Relaxed structures: Fm-3m KF(100) on Pbca HfO2(010)

2 cells of KF(100) on 1 of HfO2(010), with [010] along [100]; the film is strained by −1.2% and −4.5% in the plane and +1.2% along its normal. The learned potential PET-MAD placed the film on the substrate, for up to three pairs of terminations. DFT then relaxed up to 6 Å on each side of the interface, with the rest of the substrate held and the rest of the film rigid, and the same atoms of each slab alone.

The interface (14 F, 16 Hf, 14 K and 32 O atoms), relaxed in r2SCAN+rVV10:
76
Lattice="5.037 0 0 0 5.2138 0 0 0 51.2" pbc="T T F"
O 2.057 3.417 6.763
O 4.573 4.408 6.766
Hf 3.691 2.945 7.771
Hf 1.172 4.876 7.77
O 2.486 1.197 8.579
O 5.004 1.41 8.579
O 0.038 3.901 9.192
O 2.557 3.921 9.191
Hf 3.79 0.232 10.027
Hf 1.271 2.375 10.027
O 0.634 0.657 10.97
O 3.152 1.951 10.971
O 0.655 3.249 11.785
O 3.173 4.573 11.785
Hf 3.807 2.79 12.726
Hf 1.288 5.031 12.726
O 5.025 1.242 13.64
O 2.506 1.365 13.64
O 2.531 3.849 14.109
O 0.012 3.972 14.109
Hf 3.749 0.183 15.023
Hf 1.23 2.424 15.023
O 1.856 0.645 15.957
O 4.375 1.962 15.957
O 1.856 3.252 16.776
O 4.375 4.569 16.776
Hf 3.749 2.79 17.71
Hf 1.23 5.031 17.71
O 2.531 1.242 18.624
O 0.012 1.365 18.624
O 5.025 3.849 19.093
O 2.506 3.972 19.093
Hf 3.807 0.183 20.007
Hf 1.288 2.424 20.007
O 0.667 0.636 20.934
O 3.185 1.964 20.944
O 0.652 3.248 21.768
O 3.163 4.554 21.753
Hf 3.79 2.828 22.705
Hf 1.281 5.005 22.693
O 0.011 1.274 23.544
O 2.538 1.313 23.552
O 0 4.009 24.121
O 2.514 3.847 24.151
Hf 1.209 2.326 24.867
Hf 3.746 0.312 25.08
O 4.739 1.747 26.009
O 2.203 1.113 26.072
F 3.926 4.454 26.83
K 1.008 0.089 28.039
K 3.566 2.391 28.147
F 1.084 2.765 28.619
F 3.584 2.476 31.047
F 1.06 5.195 30.998
K 1.065 2.574 31.072
K 3.579 5.092 31.1
F 1.063 2.525 33.724
K 3.581 2.525 33.724
K 1.063 5.132 33.724
F 3.581 5.132 33.724
K 1.063 2.525 36.395
F 3.581 2.525 36.395
F 1.063 5.132 36.395
K 3.581 5.132 36.395
F 1.063 2.525 39.066
K 3.581 2.525 39.066
K 1.063 5.132 39.066
F 3.581 5.132 39.066
K 1.071 2.533 41.739
F 3.589 2.53 41.746
F 1.07 5.137 41.746
K 3.589 5.14 41.739
F 1.061 2.524 44.392
K 3.58 2.525 44.415
K 1.062 5.132 44.415
F 3.58 5.131 44.392

The strained slab of Fm-3m KF(100) alone (14 F and 14 K atoms), relaxed in r2SCAN+rVV10:
28
Lattice="5.037 0 0 0 5.2138 0 0 0 30.24" pbc="T T F"
F 1.067 2.519 7.117
K 3.583 2.518 7.094
K 1.068 5.124 7.1
F 3.589 5.127 7.124
K 1.067 2.508 9.78
F 3.587 2.513 9.778
F 1.071 5.116 9.773
K 3.588 5.118 9.786
F 1.067 2.52 12.455
K 3.586 2.52 12.455
K 1.067 5.127 12.455
F 3.586 5.127 12.455
K 1.067 2.52 15.126
F 3.586 2.52 15.126
F 1.067 5.127 15.126
K 3.586 5.127 15.126
F 1.067 2.52 17.797
K 3.586 2.52 17.797
K 1.067 5.127 17.797
F 3.586 5.127 17.797
K 1.075 2.528 20.47
F 3.593 2.525 20.477
F 1.075 5.132 20.477
K 3.594 5.135 20.47
F 1.066 2.519 23.123
K 3.585 2.52 23.146
K 1.066 5.127 23.146
F 3.584 5.126 23.123
